Relaxed surfaces of PtGa (P213)

Miller indices refer to the conventional cell with roughly a = 4.9 Å. A slab's termination, or an adsorbate's site, needn't be the most stable one. Unless it was free, the lattice is the bulk crystal's, which may come from another functional.

A (100) slab (8 Ga and 8 Pt atoms), relaxed in RPBE:
16
Lattice="5.0066 0 0 0 5.0066 0 0 0 22.7666" pbc="T T F"
Ga 1.662 3.171 7.246
Pt 0.833 0.711 7.356
Ga 3.342 0.77 7.822
Pt 4.182 3.27 8.121
Ga 0.76 1.745 9.726
Pt 1.765 4.22 9.734
Pt 3.247 1.712 10.589
Ga 4.236 4.242 10.558
Pt 0.744 0.791 12.177
Ga 1.732 3.267 12.209
Ga 3.263 0.758 13.041
Pt 4.268 3.289 13.032
Pt 1.679 4.24 14.646
Ga 0.838 1.733 14.945
Pt 3.337 1.792 15.411
Ga 4.165 4.339 15.521

A (100) slab with O added as an adsorbate (16 Ga, 1 O and 16 Pt atoms), relaxed in RPBE with the first 16 atoms held:
33
Lattice="5.0066 5.0066 0 -5.0066 5.0066 0 0 0 22.7666" pbc="T T F"
Ga 1.662 3.171 5.996
Ga 1.662 8.177 5.996
Pt -4.173 5.718 6.106
Pt 0.833 5.718 6.106
Ga -1.665 5.777 6.572
Ga 3.342 5.777 6.572
Pt -0.824 3.27 6.871
Pt -0.824 8.277 6.871
Ga 0.76 1.745 8.476
Pt -3.242 4.22 8.484
Pt 1.765 4.22 8.484
Ga 0.76 6.752 8.476
Ga -0.771 4.242 9.308
Ga 4.236 4.242 9.308
Pt -1.759 6.719 9.339
Pt 3.247 6.719 9.339
Pt -4.219 5.771 10.879
Pt 0.646 5.81 10.913
Ga 1.676 3.229 10.977
Ga 1.742 8.248 10.956
Pt -0.765 8.305 11.743
Ga 3.384 5.877 11.758
Pt -0.747 3.372 11.904
Ga -1.798 5.775 11.932
Pt 1.745 4.474 13.196
Pt -3.424 4.139 13.38
Ga 0.555 6.722 13.743
Pt -1.817 1.818 14.085
Pt -2.023 7.111 14.14
Ga 4.225 4.533 14.215
Ga 0.462 2.858 14.689
Ga -1.724 4.827 15.093
O -0.443 3.89 15.989

A (100) slab with O added as an adsorbate (16 Ga, 1 O and 16 Pt atoms), relaxed in RPBE with the first 16 atoms held:
33
Lattice="5.0066 5.0066 0 -5.0066 5.0066 0 0 0 22.7666" pbc="T T F"
Ga 1.662 3.171 5.996
Ga 1.662 8.177 5.996
Pt -4.173 5.718 6.106
Pt 0.833 5.718 6.106
Ga -1.665 5.777 6.572
Ga 3.342 5.777 6.572
Pt -0.824 3.27 6.871
Pt -0.824 8.277 6.871
Ga 0.76 1.745 8.476
Pt -3.242 4.22 8.484
Pt 1.765 4.22 8.484
Ga 0.76 6.752 8.476
Ga -0.771 4.242 9.308
Ga 4.236 4.242 9.308
Pt -1.759 6.719 9.339
Pt 3.247 6.719 9.339
Pt 0.745 0.783 10.916
Ga 1.713 3.256 10.894
Pt 0.7 5.795 10.944
Ga -3.267 3.27 10.956
Pt -0.759 3.334 11.806
Ga 3.294 5.795 11.769
Pt -0.697 8.255 11.775
Ga -1.774 5.809 11.882
Pt 1.763 4.285 13.204
Pt -3.412 4.219 13.421
Ga 0.75 1.746 13.559
Ga 0.835 6.691 13.839
Pt -1.68 1.773 14.188
Pt -1.932 7.036 14.225
Ga 4.149 4.365 14.338
Ga -0.995 4.198 14.377
O -0.353 5.806 15.138

A (100) slab with CO added as an adsorbate (1 C, 16 Ga, 1 O and 16 Pt atoms), relaxed in RPBE with the first 16 atoms held:
34
Lattice="5.0066 5.0066 0 -5.0066 5.0066 0 0 0 22.7666" pbc="T T F"
Ga 1.662 3.171 5.996
Ga 1.662 8.177 5.996
Pt -4.173 5.718 6.106
Pt 0.833 5.718 6.106
Ga -1.665 5.777 6.572
Ga 3.342 5.777 6.572
Pt -0.824 3.27 6.871
Pt -0.824 8.277 6.871
Ga 0.76 1.745 8.476
Pt -3.242 4.22 8.484
Pt 1.765 4.22 8.484
Ga 0.76 6.752 8.476
Ga -0.771 4.242 9.308
Ga 4.236 4.242 9.308
Pt -1.759 6.719 9.339
Pt 3.247 6.719 9.339
Pt 0.723 0.772 10.919
Pt 0.761 5.805 10.903
Ga -3.292 3.292 10.956
Ga 1.748 3.261 10.955
Pt -0.73 3.302 11.739
Ga -1.713 5.838 11.844
Ga 3.287 5.799 11.791
Pt -0.74 8.245 11.924
Pt -3.21 4.327 13.366
Pt 1.731 4.31 13.356
Ga 0.925 1.794 13.666
Ga 0.91 6.819 13.703
Pt -1.606 1.864 14.163
Ga -0.742 4.349 14.196
Ga 4.282 4.489 14.276
Pt -1.569 7.015 14.461
C -1.63 6.919 16.355
O -1.681 6.839 17.509

A (100) slab (16 Ga and 16 Pt atoms), relaxed in RPBE with the first 16 atoms held:
32
Lattice="5.0066 5.0066 0 -5.0066 5.0066 0 0 0 22.7666" pbc="T T F"
Ga 1.662 3.171 5.996
Ga 1.662 8.177 5.996
Pt -4.173 5.718 6.106
Pt 0.833 5.718 6.106
Ga -1.665 5.777 6.572
Ga 3.342 5.777 6.572
Pt -0.824 3.27 6.871
Pt -0.824 8.277 6.871
Ga 0.76 1.745 8.476
Pt -3.242 4.22 8.484
Pt 1.765 4.22 8.484
Ga 0.76 6.752 8.476
Ga -0.771 4.242 9.308
Ga 4.236 4.242 9.308
Pt -1.759 6.719 9.339
Pt 3.247 6.719 9.339
Pt 0.74 0.796 10.924
Pt 0.74 5.802 10.925
Ga 1.731 3.273 10.956
Ga 1.731 8.28 10.955
Pt -0.739 3.29 11.781
Ga -1.743 5.773 11.791
Ga 3.263 5.772 11.79
Pt -0.74 8.3 11.782
Pt -3.334 4.26 13.383
Pt 1.672 4.258 13.384
Ga 0.831 1.75 13.698
Ga 0.83 6.757 13.688
Pt -1.677 1.814 14.152
Pt -1.677 6.82 14.154
Ga -0.852 4.352 14.265
Ga 4.155 4.353 14.267
